Relaxed structures: Pm-3m ScPt3(100) on Pm-3m RbCaF3(100)

5 cells of ScPt3(100) on 4 of RbCaF3(100), with [02-1] along [010]; the film is strained by −0.1% and −0.1% in the plane and +0.3% along its normal. The learned potential PET-MAD placed the film on the substrate, for up to three pairs of terminations. DFT then relaxed up to 6 Å on each side of the interface, with the rest of the substrate held and the rest of the film rigid, and the same atoms of each slab alone.

The interface (20 Ca, 60 F, 45 Pt, 20 Rb and 15 Sc atoms), relaxed in r2SCAN+rVV10:
160
Lattice="8.8753 0 0 0 8.8753 0 0 0 46.08" pbc="T T F"
F 2.217 2.223 6.773
F 6.655 2.223 6.773
F 2.217 6.66 6.773
F 6.655 6.66 6.773
Rb 4.436 4.436 6.992
Rb 8.874 4.436 6.992
Rb 4.436 8.874 6.992
Rb 8.874 8.874 6.992
F 2.213 0 9.013
F 6.651 0 9.013
Ca 2.214 2.217 8.976
F 4.434 2.214 9.009
Ca 6.651 2.217 8.976
F 8.871 2.214 9.009
F 2.213 4.437 9.013
F 6.651 4.437 9.013
Ca 2.214 6.655 8.976
F 4.434 6.652 9.009
Ca 6.651 6.655 8.976
F 8.871 6.652 9.009
F 2.22 2.222 11.208
F 6.657 2.222 11.208
Rb 4.432 4.434 11.239
Rb 8.869 4.434 11.239
F 2.22 6.659 11.208
F 6.657 6.659 11.208
Rb 4.432 8.871 11.239
Rb 8.869 8.871 11.239
F 2.219 0 13.423
F 6.657 0 13.423
F 0 2.219 13.423
Ca 2.219 2.219 13.423
F 4.438 2.219 13.423
Ca 6.657 2.219 13.423
F 2.219 4.438 13.423
F 6.657 4.438 13.423
F 0 6.657 13.423
Ca 2.219 6.657 13.423
F 4.438 6.657 13.423
Ca 6.657 6.657 13.423
Rb 0 0 15.642
Rb 4.438 0 15.642
F 2.219 2.219 15.642
F 6.657 2.219 15.642
Rb 0 4.438 15.642
Rb 4.438 4.438 15.642
F 2.219 6.657 15.642
F 6.657 6.657 15.642
F 2.219 0 17.861
F 6.657 0 17.861
F 0 2.219 17.861
Ca 2.219 2.219 17.861
F 4.438 2.219 17.861
Ca 6.657 2.219 17.861
F 2.219 4.438 17.861
F 6.657 4.438 17.861
F 0 6.657 17.861
Ca 2.219 6.657 17.861
F 4.438 6.657 17.861
Ca 6.657 6.657 17.861
Rb 0 0 20.08
Rb 4.438 0 20.08
F 2.219 2.219 20.08
F 6.657 2.219 20.08
Rb 0 4.438 20.08
Rb 4.438 4.438 20.08
F 2.219 6.657 20.08
F 6.657 6.657 20.08
F 2.219 0 22.299
F 6.657 0 22.299
F 0 2.219 22.299
Ca 2.219 2.219 22.299
F 4.438 2.219 22.299
Ca 6.657 2.219 22.299
F 2.219 4.438 22.299
F 6.657 4.438 22.299
F 0 6.657 22.299
Ca 2.219 6.657 22.299
F 4.438 6.657 22.299
Ca 6.657 6.657 22.299
Rb 4.391 4.54 24.244
Rb 0.032 4.359 24.315
Rb 0.049 8.798 24.324
Rb 4.461 0.063 24.486
F 6.886 1.727 24.549
F 6.162 6.777 24.488
F 2.347 7.151 24.497
F 2.316 2.114 24.567
F 6.571 4.152 25.774
F 2.276 4.7 25.856
F 8.633 6.534 25.873
Ca 6.517 6.177 26.61
Ca 1.811 6.749 26.635
Ca 7.057 2.2 26.729
Ca 2.457 2.726 26.773
F 0.144 3.42 27.045
F 1.787 0.511 27.147
F 4.837 2.294 27.183
F 4.042 6.377 27.215
F 6.815 8.342 27.246
Sc 0.033 4.152 29.063
Sc 1.653 0.599 29.247
Sc 3.697 5.983 29.246
Sc 5.145 2.539 29.308
Sc 7.118 7.953 29.272
Pt 7.875 1.666 29.549
Pt 6.347 5.149 29.451
Pt 0.898 6.799 29.463
Pt 2.584 3.363 29.556
Pt 4.369 8.723 29.55
Pt 6.165 0.711 31.424
Pt 3.493 1.593 31.423
Pt 0.833 2.474 31.416
Pt 7.065 3.395 31.447
Pt 4.432 4.279 31.386
Pt 1.749 5.135 31.441
Pt 7.983 6.037 31.426
Pt 5.325 6.91 31.363
Pt 2.625 7.78 31.388
Pt 8.851 8.681 31.369
Sc 1.737 0.699 33.376
Pt 7.951 1.586 33.39
Sc 5.289 2.488 33.38
Pt 2.635 3.361 33.388
Sc 8.848 4.256 33.386
Pt 6.183 5.157 33.392
Sc 3.528 6.03 33.372
Pt 0.867 6.924 33.389
Sc 7.075 7.804 33.371
Pt 4.403 8.685 33.385
Pt 6.182 0.706 35.356
Pt 3.52 1.593 35.355
Pt 0.857 2.481 35.356
Pt 7.07 3.368 35.355
Pt 4.407 4.256 35.356
Pt 1.745 5.143 35.355
Pt 7.957 6.031 35.356
Pt 5.295 6.918 35.355
Pt 2.632 7.806 35.356
Pt 8.845 8.693 35.355
Pt 7.957 1.593 37.321
Pt 2.632 3.368 37.321
Pt 6.182 5.143 37.321
Pt 0.857 6.918 37.321
Pt 4.407 8.694 37.321
Sc 1.747 0.706 37.382
Sc 5.297 2.481 37.382
Sc 8.848 4.256 37.382
Sc 3.522 6.031 37.382
Sc 7.072 7.806 37.382
Pt 6.184 0.705 39.24
Pt 3.521 1.592 39.239
Pt 0.859 2.48 39.24
Pt 7.071 3.367 39.239
Pt 4.409 4.255 39.24
Pt 1.746 5.142 39.239
Pt 7.96 6.03 39.24
Pt 5.296 6.917 39.239
Pt 2.634 7.805 39.24
Pt 8.846 8.692 39.239

The strained slab of Pm-3m ScPt3(100) alone (45 Pt and 15 Sc atoms), relaxed in r2SCAN+rVV10:
60
Lattice="8.8753 0 0 0 8.8753 0 0 0 23.04" pbc="T T F"
Sc 1.741 0.713 6.639
Sc 5.291 2.488 6.639
Sc 8.841 4.263 6.639
Sc 3.516 6.038 6.639
Sc 7.066 7.813 6.639
Pt 7.954 1.601 6.693
Pt 2.629 3.376 6.693
Pt 6.179 5.151 6.693
Pt 0.854 6.926 6.693
Pt 4.404 8.701 6.693
Pt 6.179 0.713 8.618
Pt 3.516 1.601 8.618
Pt 0.854 2.488 8.618
Pt 7.066 3.376 8.618
Pt 4.404 4.263 8.618
Pt 1.741 5.151 8.618
Pt 7.954 6.038 8.618
Pt 5.291 6.926 8.618
Pt 2.629 7.813 8.618
Pt 8.841 8.701 8.618
Sc 1.741 0.713 10.592
Pt 7.954 1.601 10.597
Sc 5.291 2.488 10.592
Pt 2.629 3.376 10.597
Sc 8.841 4.263 10.592
Pt 6.179 5.151 10.597
Sc 3.516 6.038 10.592
Pt 0.854 6.926 10.597
Sc 7.066 7.813 10.592
Pt 4.404 8.701 10.597
Pt 6.179 0.713 12.567
Pt 3.516 1.6 12.566
Pt 0.854 2.488 12.567
Pt 7.066 3.376 12.566
Pt 4.404 4.263 12.567
Pt 1.741 5.151 12.566
Pt 7.954 6.039 12.567
Pt 5.291 6.926 12.566
Pt 2.629 7.814 12.567
Pt 8.841 8.701 12.566
Pt 7.954 1.601 14.532
Pt 2.628 3.376 14.532
Pt 6.179 5.151 14.532
Pt 0.853 6.926 14.532
Pt 4.404 8.701 14.532
Sc 1.744 0.714 14.593
Sc 5.294 2.489 14.593
Sc 8.844 4.264 14.593
Sc 3.519 6.039 14.593
Sc 7.069 7.814 14.593
Pt 6.181 0.713 16.451
Pt 3.518 1.6 16.45
Pt 0.856 2.488 16.451
Pt 7.068 3.375 16.45
Pt 4.406 4.263 16.451
Pt 1.742 5.15 16.45
Pt 7.956 6.038 16.451
Pt 5.293 6.925 16.45
Pt 2.631 7.813 16.451
Pt 8.843 8.7 16.45

The interface (20 Ca, 60 F, 45 Pt, 20 Rb and 15 Sc atoms), relaxed in r2SCAN+rVV10:
160
Lattice="8.8753 0 0 0 8.8753 0 0 0 46.08" pbc="T T F"
F 2.211 0 6.907
F 6.649 0 6.907
Ca 2.216 2.218 6.917
F 4.434 2.216 6.912
Ca 6.653 2.218 6.917
F 8.872 2.216 6.912
F 2.211 4.437 6.907
F 6.649 4.437 6.907
Ca 2.216 6.655 6.917
F 4.434 6.654 6.912
Ca 6.653 6.655 6.917
F 8.872 6.654 6.912
Rb 4.434 0 9.055
Rb 8.872 0 9.055
F 2.22 2.219 9.076
F 6.658 2.219 9.076
Rb 4.434 4.438 9.055
Rb 8.872 4.438 9.055
F 2.22 6.656 9.076
F 6.658 6.656 9.076
F 2.219 0 11.298
F 6.657 0 11.298
F 0 2.219 11.298
Ca 2.219 2.219 11.298
F 4.438 2.219 11.298
Ca 6.657 2.219 11.298
F 2.219 4.438 11.298
F 6.657 4.438 11.298
F 0 6.657 11.298
Ca 2.219 6.657 11.298
F 4.438 6.657 11.298
Ca 6.657 6.657 11.298
Rb 0 0 13.516
Rb 4.438 0 13.516
F 2.219 2.219 13.516
F 6.657 2.219 13.516
Rb 0 4.438 13.516
Rb 4.438 4.438 13.516
F 2.219 6.657 13.516
F 6.657 6.657 13.516
F 2.219 0 15.735
F 6.657 0 15.735
F 0 2.219 15.735
Ca 2.219 2.219 15.735
F 4.438 2.219 15.735
Ca 6.657 2.219 15.735
F 2.219 4.438 15.735
F 6.657 4.438 15.735
F 0 6.657 15.735
Ca 2.219 6.657 15.735
F 4.438 6.657 15.735
Ca 6.657 6.657 15.735
Rb 0 0 17.954
Rb 4.438 0 17.954
F 2.219 2.219 17.954
F 6.657 2.219 17.954
Rb 0 4.438 17.954
Rb 4.438 4.438 17.954
F 2.219 6.657 17.954
F 6.657 6.657 17.954
F 2.219 0 20.173
F 6.657 0 20.173
F 0 2.219 20.173
Ca 2.219 2.219 20.173
F 4.438 2.219 20.173
Ca 6.657 2.219 20.173
F 2.219 4.438 20.173
F 6.657 4.438 20.173
F 0 6.657 20.173
Ca 2.219 6.657 20.173
F 4.438 6.657 20.173
Ca 6.657 6.657 20.173
Rb 0.001 0.001 22.303
Rb 0.002 4.438 22.344
Rb 4.439 4.439 22.304
Rb 4.438 8.873 22.309
F 2.101 2.236 22.392
F 6.676 2.337 22.391
F 2.204 6.538 22.392
F 6.775 6.639 22.392
F 6.688 0.061 24.321
F 4.379 2.247 24.321
F 4.501 6.627 24.321
F 2.192 8.814 24.322
Ca 2.179 2.148 24.606
Ca 6.588 2.261 24.604
F 8.823 2.273 24.618
F 2.166 4.384 24.619
F 6.711 4.492 24.616
F 0.056 6.604 24.618
Ca 2.292 6.614 24.608
Ca 6.701 6.727 24.606
Rb 4.443 0 26.235
Rb 0.002 0.004 26.313
Rb 4.439 4.433 26.313
Rb 8.872 4.439 26.435
F 2.162 1.501 26.837
F 5.948 2.282 26.837
F 2.944 6.592 26.838
F 6.727 7.372 26.837
Sc 2.021 1.202 28.96
Sc 5.65 2.425 28.96
Sc 3.244 6.449 28.96
Sc 6.871 7.67 28.96
Pt 4.447 -0.001 29.405
Pt 8.179 1.594 29.371
Pt 2.853 3.731 29.371
Pt 6.041 5.141 29.37
Pt 0.714 7.281 29.37
Sc 0.01 4.437 29.541
Pt 6.257 0.836 31.264
Pt 3.611 1.809 31.264
Pt 0.984 2.654 31.267
Pt 7.102 3.462 31.267
Pt 1.792 5.412 31.267
Pt 7.91 6.22 31.267
Pt 5.284 7.065 31.264
Pt 2.638 8.038 31.263
Pt 4.447 4.437 31.4
Pt 0.01 8.874 31.399
Sc 0.01 4.437 33.24
Pt 4.447 -0.001 33.253
Sc 1.807 0.897 33.273
Pt 8.008 1.777 33.283
Sc 5.346 2.639 33.273
Pt 2.67 3.56 33.283
Pt 6.225 5.314 33.283
Sc 3.549 6.234 33.273
Pt 0.886 7.097 33.283
Sc 7.087 7.976 33.273
Pt 6.222 0.887 35.245
Pt 3.56 1.774 35.244
Pt 0.897 2.662 35.245
Pt 7.11 3.549 35.244
Pt 4.447 4.437 35.245
Pt 1.785 5.324 35.244
Pt 7.997 6.212 35.245
Pt 5.335 7.099 35.244
Pt 2.672 7.987 35.245
Pt 0.009 8.874 35.244
Pt 4.447 0 37.21
Pt 7.997 1.775 37.21
Pt 2.672 3.55 37.21
Pt 6.222 5.325 37.21
Pt 0.897 7.1 37.21
Sc 1.787 0.887 37.271
Sc 5.337 2.662 37.271
Sc 0.012 4.438 37.271
Sc 3.562 6.213 37.271
Sc 7.112 7.988 37.271
Pt 6.224 0.886 39.129
Pt 3.561 1.773 39.128
Pt 0.899 2.661 39.129
Pt 7.111 3.548 39.128
Pt 4.449 4.436 39.129
Pt 1.786 5.324 39.128
Pt 7.999 6.212 39.129
Pt 5.336 7.098 39.128
Pt 2.674 7.987 39.129
Pt 0.011 8.874 39.128

The interface (20 Ca, 60 F, 45 Pt, 20 Rb and 15 Sc atoms), relaxed in r2SCAN+rVV10:
160
Lattice="8.8753 0 0 0 8.8753 0 0 0 46.08" pbc="T T F"
F 2.217 2.223 6.744
F 6.655 2.223 6.744
F 2.217 6.66 6.744
F 6.655 6.66 6.744
Rb 4.436 4.436 6.963
Rb 8.874 4.436 6.963
Rb 4.436 8.874 6.963
Rb 8.874 8.874 6.963
Ca 2.214 2.217 8.947
Ca 6.651 2.217 8.947
Ca 2.214 6.655 8.947
Ca 6.651 6.655 8.947
F 2.213 0 8.984
F 6.651 0 8.984
F 4.434 2.214 8.98
F 8.871 2.214 8.98
F 2.213 4.437 8.984
F 6.651 4.437 8.984
F 4.434 6.652 8.98
F 8.871 6.652 8.98
F 2.22 2.222 11.179
F 6.657 2.222 11.179
Rb 4.432 4.434 11.21
Rb 8.869 4.434 11.21
F 2.22 6.659 11.179
F 6.657 6.659 11.179
Rb 4.432 8.871 11.21
Rb 8.869 8.871 11.21
F 2.219 0 13.395
F 6.657 0 13.395
F 0 2.219 13.395
Ca 2.219 2.219 13.395
F 4.438 2.219 13.395
Ca 6.657 2.219 13.395
F 2.219 4.438 13.395
F 6.657 4.438 13.395
F 0 6.657 13.395
Ca 2.219 6.657 13.395
F 4.438 6.657 13.395
Ca 6.657 6.657 13.395
Rb 0 0 15.613
Rb 4.438 0 15.613
F 2.219 2.219 15.613
F 6.657 2.219 15.613
Rb 0 4.438 15.613
Rb 4.438 4.438 15.613
F 2.219 6.657 15.613
F 6.657 6.657 15.613
F 2.219 0 17.832
F 6.657 0 17.832
F 0 2.219 17.832
Ca 2.219 2.219 17.832
F 4.438 2.219 17.832
Ca 6.657 2.219 17.832
F 2.219 4.438 17.832
F 6.657 4.438 17.832
F 0 6.657 17.832
Ca 2.219 6.657 17.832
F 4.438 6.657 17.832
Ca 6.657 6.657 17.832
Rb 0 0 20.051
Rb 4.438 0 20.051
F 2.219 2.219 20.051
F 6.657 2.219 20.051
Rb 0 4.438 20.051
Rb 4.438 4.438 20.051
F 2.219 6.657 20.051
F 6.657 6.657 20.051
F 2.219 0 22.27
F 6.657 0 22.27
F 0 2.219 22.27
Ca 2.219 2.219 22.27
F 4.438 2.219 22.27
Ca 6.657 2.219 22.27
F 2.219 4.438 22.27
F 6.657 4.438 22.27
F 0 6.657 22.27
Ca 2.219 6.657 22.27
F 4.438 6.657 22.27
Ca 6.657 6.657 22.27
F 2.16 1.982 24.479
F 6.717 2.399 24.486
Rb 4.492 4.424 24.464
Rb 8.863 4.431 24.461
F 6.586 6.469 24.479
F 2.257 6.888 24.485
Rb 0.031 8.863 24.475
Rb 4.433 8.87 24.473
F 2.307 4.441 26.256
F 6.747 0.001 26.381
F 8.863 6.543 26.449
F 4.446 2.145 26.455
Ca 2.232 2.254 26.628
Ca 2.202 6.62 26.643
Ca 6.645 6.676 26.639
Ca 6.667 2.196 26.657
F 0.01 2.376 26.671
F 4.419 6.803 26.661
F 6.505 4.434 26.964
F 2.071 8.872 27.009
Pt 0.212 3.378 29.446
Pt 6.417 4.284 29.418
Pt 4.646 7.823 29.45
Pt 1.959 8.721 29.418
Pt 8.164 0.722 29.465
Pt 5.502 1.611 29.491
Pt 2.88 2.508 29.534
Pt 3.74 5.16 29.464
Pt 1.065 6.04 29.492
Pt 7.318 6.947 29.535
Sc 1.068 1.61 31.319
Sc 4.664 3.408 31.338
Sc 8.174 5.132 31.336
Sc 2.866 6.943 31.305
Sc 6.403 8.723 31.333
Pt 3.729 0.696 31.387
Pt 7.287 2.516 31.375
Pt 1.966 4.28 31.384
Pt 5.527 6.04 31.38
Pt 0.233 7.847 31.39
Pt 5.52 1.611 33.349
Pt 2.862 2.5 33.348
Pt 7.304 6.941 33.343
Pt 8.183 0.729 33.35
Pt 0.2 3.384 33.355
Pt 6.411 4.277 33.361
Pt 3.744 5.166 33.353
Pt 1.086 6.052 33.355
Pt 4.637 7.821 33.355
Pt 1.975 8.714 33.368
Pt 3.749 0.726 35.323
Sc 1.086 1.612 35.324
Pt 7.299 2.501 35.323
Sc 4.636 3.387 35.324
Pt 1.974 4.276 35.323
Sc 8.186 5.162 35.324
Pt 5.524 6.051 35.323
Sc 2.861 6.937 35.324
Pt 0.199 7.826 35.323
Sc 6.411 8.712 35.324
Pt 8.187 0.727 37.322
Pt 5.527 1.614 37.323
Pt 2.862 2.502 37.322
Pt 0.201 3.389 37.323
Pt 6.412 4.277 37.322
Pt 3.752 5.164 37.323
Pt 1.087 6.052 37.322
Pt 7.302 6.939 37.323
Pt 4.637 7.827 37.322
Pt 1.976 8.714 37.323
Pt 3.748 0.727 39.271
Sc 1.087 1.613 39.345
Pt 7.298 2.502 39.271
Sc 4.637 3.388 39.345
Pt 1.973 4.277 39.271
Sc 8.187 5.163 39.345
Pt 5.524 6.052 39.271
Sc 2.862 6.938 39.345
Pt 0.198 7.827 39.271
Sc 6.412 8.713 39.345

The strained slab of Pm-3m ScPt3(100) alone (45 Pt and 15 Sc atoms), relaxed in r2SCAN+rVV10:
60
Lattice="8.8753 0 0 0 8.8753 0 0 0 23.04" pbc="T T F"
Pt 8.201 0.719 6.586
Pt 5.539 1.606 6.587
Pt 2.876 2.494 6.586
Pt 0.214 3.381 6.587
Pt 6.426 4.269 6.586
Pt 3.764 5.157 6.587
Pt 1.101 6.044 6.586
Pt 7.314 6.932 6.587
Pt 4.651 7.819 6.586
Pt 1.989 8.707 6.587
Sc 1.101 1.606 8.434
Sc 4.651 3.381 8.434
Sc 8.201 5.157 8.434
Sc 2.876 6.932 8.434
Sc 6.426 8.707 8.434
Pt 3.763 0.719 8.486
Pt 7.313 2.494 8.486
Pt 1.988 4.269 8.486
Pt 5.538 6.044 8.486
Pt 0.213 7.819 8.486
Pt 8.201 0.719 10.461
Pt 5.538 1.607 10.461
Pt 2.876 2.494 10.461
Pt 0.213 3.382 10.461
Pt 6.426 4.269 10.461
Pt 3.763 5.157 10.461
Pt 1.101 6.044 10.461
Pt 7.314 6.932 10.461
Pt 4.651 7.819 10.461
Pt 1.988 8.707 10.461
Pt 3.764 0.72 12.431
Sc 1.1 1.606 12.431
Pt 7.314 2.495 12.431
Sc 4.65 3.381 12.431
Pt 1.989 4.27 12.431
Sc 8.2 5.156 12.431
Pt 5.539 6.045 12.431
Sc 2.875 6.931 12.431
Pt 0.214 7.82 12.431
Sc 6.426 8.706 12.431
Pt 8.201 0.72 14.43
Pt 5.541 1.608 14.43
Pt 2.876 2.495 14.43
Pt 0.216 3.383 14.43
Pt 6.426 4.27 14.43
Pt 3.766 5.158 14.43
Pt 1.101 6.045 14.43
Pt 7.316 6.933 14.43
Pt 4.651 7.821 14.43
Pt 1.991 8.708 14.43
Pt 3.763 0.721 16.378
Pt 7.313 2.496 16.378
Pt 1.988 4.271 16.378
Pt 5.538 6.046 16.378
Pt 0.213 7.821 16.378
Sc 1.101 1.607 16.453
Sc 4.652 3.382 16.453
Sc 8.202 5.157 16.453
Sc 2.877 6.932 16.453
Sc 6.427 8.707 16.453
